Relaxed structures from a DFT study of the reaction Cu* + Al(CH3)3(g) → [1 Al in Cu's place, with 1 CH3 adsorbed]* + Cu(CH3)2(g) at a top Cu atom (originally bonded to 3 O) on bare CuO(111)

They can include metastable forms and reference structures, such as a clean host or a free molecule. Learned potentials proposed many of the starting structures, and made any amorphous part.

A slab (AlCCu63H3O64, net moment 1 μB), relaxed in r2SCAN+rVV10 with the first 32 atoms held:
132
Lattice="11.4928 0 0 -4.6043 12.0532 0 0 0 27.5" pbc="T T F"
O -0.957 4.084 6
O 1.908 4.104 6.036
O 4.789 4.084 6
O 7.654 4.104 6.036
O -3.258 10.11 6.002
O -0.391 10.13 6.024
O 2.489 10.11 6.002
O 5.355 10.13 6.024
Cu 0.477 5.282 6.406
Cu 3.379 5.284 6.414
Cu 6.224 5.282 6.406
Cu 9.125 5.284 6.414
Cu -1.823 11.306 6.404
Cu 1.077 11.31 6.412
Cu 3.924 11.306 6.404
Cu 6.823 11.31 6.412
Cu 1.653 2.388 6.542
Cu 4.533 2.367 6.522
Cu 7.399 2.388 6.542
Cu 10.28 2.367 6.522
Cu -0.644 8.418 6.542
Cu 2.236 8.392 6.523
Cu 5.103 8.418 6.542
Cu 7.982 8.392 6.523
O 1.373 0.529 6.86
O 4.236 0.52 6.859
O 7.12 0.529 6.86
O 9.982 0.52 6.859
O 1.934 6.548 6.859
O 7.68 6.548 6.859
O -0.93 6.558 6.861
O 4.816 6.558 6.861
O 4.502 2.606 8.442
O 10.244 2.575 8.443
O 2.359 8.592 8.439
O 8.088 8.604 8.441
O 1.622 2.545 8.48
O 7.345 2.572 8.466
O -0.554 8.57 8.463
O 5.197 8.583 8.468
Cu 1.293 0.698 8.849
Cu 7.053 0.725 8.82
Cu 9.919 0.746 8.814
Cu 4.174 0.771 8.796
Cu -0.806 6.698 8.797
Cu 2.057 6.757 8.82
Cu 7.753 6.775 8.818
Cu 0.884 9.778 8.844
Cu 0.207 3.768 8.89
Cu 3.052 3.784 8.876
Cu 5.946 3.808 8.892
Cu 8.791 3.77 8.862
Cu 4.92 6.751 8.853
Cu -1.971 9.811 8.883
Cu 3.78 9.804 8.904
Cu 6.623 9.777 8.907
O -1.249 4.924 9.332
O -0.526 10.999 9.299
O 2.31 10.96 9.346
O 1.636 4.973 9.352
O 4.501 4.979 9.366
O 7.39 4.988 9.353
O -3.437 10.935 9.428
O 5.209 10.985 9.378
O 3.964 1.023 10.732
O 9.702 1.038 10.739
O 6.863 1.057 10.734
O -0.581 6.931 10.697
O 1.082 1.035 10.771
O 2.255 6.973 10.769
O 5.13 7.03 10.799
O 7.913 7.028 10.765
Cu -2.041 8.13 11
Cu -0.367 2.218 11.227
Cu 2.536 2.218 11.22
Cu 5.394 2.216 11.185
Cu 8.299 2.25 11.229
Cu 0.842 8.171 11.2
Cu -0.632 11.252 11.223
Cu -1.272 5.236 11.255
Cu 1.591 5.233 11.289
Cu 4.47 5.279 11.285
Cu 7.326 5.255 11.286
Cu 3.682 8.2 11.255
Cu 2.181 11.284 11.259
Cu 5.071 11.276 11.313
Cu 6.61 8.253 11.409
Cu -3.564 11.271 11.364
O 1.085 3.425 11.64
O 3.97 3.45 11.583
O 6.824 3.442 11.616
O -0.6 9.367 11.568
O 2.246 9.418 11.641
O 9.726 3.452 11.702
O 5.124 9.419 11.714
O -3.147 9.455 11.89
Al -1.646 9.603 13.027
O -1.482 5.546 13.188
O 1.396 5.486 13.243
O 7.155 5.477 13.24
O -1.116 11.316 13.209
O 1.897 11.488 13.202
O 4.769 11.558 13.247
O 4.269 5.431 13.253
O -3.926 11.512 13.311
Cu 3.944 3.572 13.519
Cu 6.794 3.639 13.537
Cu 1.775 9.632 13.514
Cu 5.071 0.662 13.636
Cu 7.913 0.748 13.631
Cu 1.074 3.651 13.561
Cu 9.68 3.73 13.633
Cu -0.057 6.812 13.629
Cu 8.568 6.801 13.645
Cu 4.612 9.686 13.59
Cu 2.158 0.686 13.691
Cu 10.821 0.776 13.683
Cu 2.851 6.716 13.679
Cu 5.679 6.717 13.682
Cu 7.206 9.742 13.82
O 9.38 1.949 13.94
O -1.507 8.108 13.908
O 3.648 1.831 13.968
O 6.483 1.916 14.037
O 1.439 7.928 13.997
O 4.265 7.941 14.002
O 7.086 7.928 13.99
O 0.784 1.941 14.094
C 9.648 4.028 15.521
H -1.788 5.103 15.684
H -0.979 3.487 15.9
H 8.725 3.583 15.887

A slab (AlCCu63H3O64, net moment 1 μB), relaxed in r2SCAN+rVV10 with the first 32 atoms held:
132
Lattice="11.4928 0 0 -4.6043 12.0532 0 0 0 27.5" pbc="T T F"
O -0.957 4.084 6
O 1.908 4.104 6.036
O 4.789 4.084 6
O 7.654 4.104 6.036
O -3.258 10.11 6.002
O -0.391 10.13 6.024
O 2.489 10.11 6.002
O 5.355 10.13 6.024
Cu 0.477 5.282 6.406
Cu 3.379 5.284 6.414
Cu 6.224 5.282 6.406
Cu 9.125 5.284 6.414
Cu -1.823 11.306 6.404
Cu 1.077 11.31 6.412
Cu 3.924 11.306 6.404
Cu 6.823 11.31 6.412
Cu 1.653 2.388 6.542
Cu 4.533 2.367 6.522
Cu 7.399 2.388 6.542
Cu 10.28 2.367 6.522
Cu -0.644 8.418 6.542
Cu 2.236 8.392 6.523
Cu 5.103 8.418 6.542
Cu 7.982 8.392 6.523
O 1.373 0.529 6.86
O 4.236 0.52 6.859
O 7.12 0.529 6.86
O 9.982 0.52 6.859
O 1.934 6.548 6.859
O 7.68 6.548 6.859
O -0.93 6.558 6.861
O 4.816 6.558 6.861
O 4.503 2.607 8.442
O 10.245 2.576 8.445
O 2.351 8.595 8.437
O 8.08 8.605 8.442
O 1.621 2.547 8.48
O 7.348 2.568 8.47
O -0.563 8.577 8.461
O 5.19 8.584 8.468
Cu 1.288 0.7 8.847
Cu 7.046 0.719 8.821
Cu 9.914 0.745 8.816
Cu 4.169 0.773 8.794
Cu -0.806 6.708 8.797
Cu 2.053 6.762 8.818
Cu 7.75 6.775 8.819
Cu 0.875 9.777 8.848
Cu 0.208 3.774 8.888
Cu 3.054 3.786 8.874
Cu 5.949 3.807 8.892
Cu 8.794 3.772 8.864
Cu 4.917 6.753 8.853
Cu -1.981 9.815 8.883
Cu 3.773 9.802 8.905
Cu 6.615 9.778 8.908
O -1.247 4.937 9.33
O 1.638 4.977 9.347
O -0.534 11.002 9.297
O 4.503 4.98 9.363
O 7.391 4.987 9.355
O -3.446 10.937 9.43
O 2.304 10.95 9.351
O 5.201 10.984 9.381
O 3.949 1.028 10.728
O 6.842 1.043 10.735
O 9.691 1.031 10.745
O -0.577 6.95 10.697
O 1.075 1.036 10.77
O 2.249 6.986 10.761
O 5.12 7.035 10.797
O 7.911 7.026 10.767
Cu -2.047 8.138 10.999
Cu -0.373 2.215 11.212
Cu 2.525 2.226 11.216
Cu 5.382 2.215 11.184
Cu 8.275 2.234 11.217
Cu 0.846 8.19 11.222
Cu -0.648 11.26 11.22
Cu 1.589 5.244 11.28
Cu -1.268 5.258 11.253
Cu 4.473 5.28 11.281
Cu 7.328 5.251 11.288
Cu 3.669 8.211 11.256
Cu 2.169 11.263 11.262
Cu 5.057 11.27 11.319
Cu 6.604 8.248 11.413
Cu -3.581 11.275 11.366
O 1.071 3.435 11.629
O 6.816 3.438 11.617
O 3.962 3.454 11.58
O 9.707 3.459 11.614
O -0.608 9.379 11.568
O 2.246 9.418 11.73
O 5.119 9.416 11.719
O -3.157 9.46 11.893
Al -1.654 9.611 13.025
O -1.474 5.531 13.211
O 1.398 5.498 13.231
O 7.171 5.463 13.246
O -1.148 11.332 13.203
O 1.867 11.504 13.179
O 4.284 5.424 13.25
O -3.963 11.524 13.308
O 4.743 11.546 13.254
Cu 3.931 3.573 13.516
Cu 6.789 3.628 13.541
Cu 9.672 3.681 13.535
Cu 5.028 0.668 13.631
Cu 1.055 3.664 13.553
Cu 2.875 6.717 13.638
Cu -0.066 6.816 13.606
Cu 8.582 6.796 13.649
Cu 1.744 9.689 13.614
Cu 4.598 9.675 13.591
Cu 2.116 0.699 13.684
Cu 7.894 0.745 13.651
Cu 10.773 0.782 13.707
Cu 5.695 6.709 13.689
Cu 7.198 9.744 13.816
O 1.452 7.914 13.878
O -1.502 8.116 13.908
O 3.609 1.84 13.965
O 6.448 1.911 14.037
O 9.339 1.971 14.026
O 4.282 7.927 14.025
O 7.099 7.925 13.985
O 0.739 1.96 14.08
C 1.337 9.994 15.454
H 0.307 9.666 15.582
H 1.481 11.055 15.651
H 2.027 9.356 16.001

A slab (AlCCu63H3O64, net moment 1 μB), relaxed in r2SCAN+rVV10 with the first 32 atoms held:
132
Lattice="11.4928 0 0 -4.6043 12.0532 0 0 0 27.5" pbc="T T F"
O -0.957 4.084 6
O 1.908 4.104 6.036
O 4.789 4.084 6
O 7.654 4.104 6.036
O -3.258 10.11 6.002
O -0.391 10.13 6.024
O 2.489 10.11 6.002
O 5.355 10.13 6.024
Cu 0.477 5.282 6.406
Cu 3.379 5.284 6.414
Cu 6.224 5.282 6.406
Cu 9.125 5.284 6.414
Cu -1.823 11.306 6.404
Cu 1.077 11.31 6.412
Cu 3.924 11.306 6.404
Cu 6.823 11.31 6.412
Cu 1.653 2.388 6.542
Cu 4.533 2.367 6.522
Cu 7.399 2.388 6.542
Cu 10.28 2.367 6.522
Cu -0.644 8.418 6.542
Cu 2.236 8.392 6.523
Cu 5.103 8.418 6.542
Cu 7.982 8.392 6.523
O 1.373 0.529 6.86
O 4.236 0.52 6.859
O 7.12 0.529 6.86
O 9.982 0.52 6.859
O 1.934 6.548 6.859
O 7.68 6.548 6.859
O -0.93 6.558 6.861
O 4.816 6.558 6.861
O 4.51 2.606 8.442
O 10.251 2.57 8.447
O 2.357 8.593 8.438
O 8.089 8.603 8.441
O 1.628 2.544 8.48
O 7.354 2.571 8.468
O -0.554 8.574 8.461
O 5.196 8.581 8.468
Cu 1.293 0.697 8.847
Cu 7.05 0.724 8.817
Cu 9.919 0.737 8.819
Cu 4.174 0.773 8.795
Cu -0.801 6.704 8.795
Cu 2.062 6.759 8.821
Cu 7.754 6.776 8.82
Cu 0.883 9.78 8.844
Cu 0.214 3.77 8.888
Cu 3.06 3.785 8.874
Cu 5.955 3.809 8.891
Cu 8.8 3.77 8.863
Cu 4.922 6.752 8.853
Cu -1.973 9.813 8.883
Cu 3.778 9.798 8.909
Cu 6.623 9.772 8.91
O -1.24 4.932 9.328
O 1.644 4.974 9.349
O -0.528 11.002 9.297
O 2.31 10.958 9.347
O 4.509 4.98 9.363
O 7.399 4.988 9.353
O -3.439 10.934 9.428
O 5.209 10.971 9.39
O 3.958 1.027 10.729
O 9.695 1.02 10.748
O 6.847 1.054 10.73
O -0.572 6.941 10.694
O 1.084 1.031 10.77
O 2.265 6.977 10.769
O 5.138 7.036 10.793
O 7.912 7.034 10.767
Cu -2.04 8.133 10.998
Cu -0.366 2.205 11.212
Cu 2.532 2.222 11.217
Cu 5.386 2.222 11.182
Cu 8.284 2.235 11.214
Cu 0.851 8.177 11.199
Cu -0.635 11.256 11.221
Cu 1.599 5.234 11.284
Cu -1.257 5.25 11.251
Cu 4.479 5.282 11.28
Cu 7.337 5.255 11.287
Cu 3.693 8.203 11.285
Cu 2.174 11.284 11.259
Cu 5.064 11.254 11.319
Cu 6.601 8.252 11.425
Cu -3.565 11.27 11.367
O 1.076 3.427 11.631
O 6.824 3.441 11.614
O 3.964 3.456 11.58
O 9.716 3.452 11.612
O -0.595 9.371 11.563
O 2.251 9.422 11.646
O 5.122 9.415 11.815
O -3.141 9.457 11.891
Al -1.637 9.603 13.027
O 4.295 5.431 13.243
O -1.45 5.525 13.209
O 1.412 5.479 13.236
O 7.193 5.457 13.247
O -1.118 11.321 13.206
O 1.889 11.499 13.2
O 4.758 11.551 13.238
O -3.931 11.518 13.312
Cu 3.946 3.576 13.517
Cu 6.808 3.626 13.54
Cu 9.692 3.676 13.534
Cu 1.771 9.637 13.509
Cu 5.06 0.666 13.63
Cu 7.912 0.75 13.645
Cu 1.068 3.65 13.557
Cu -0.04 6.807 13.62
Cu 8.606 6.785 13.65
Cu 2.147 0.693 13.687
Cu 10.804 0.776 13.708
Cu 2.866 6.715 13.659
Cu 5.719 6.709 13.668
Cu 4.624 9.71 13.685
Cu 7.242 9.737 13.824
O -1.482 8.105 13.901
O 3.639 1.838 13.962
O 6.473 1.911 14.046
O 9.363 1.961 14.023
O 1.45 7.927 13.984
O 4.302 7.916 13.956
O 7.13 7.916 13.991
O 0.769 1.948 14.098
C 4.257 10.101 15.522
H 3.221 10.445 15.572
H 4.948 10.898 15.792
H 4.411 9.179 16.072
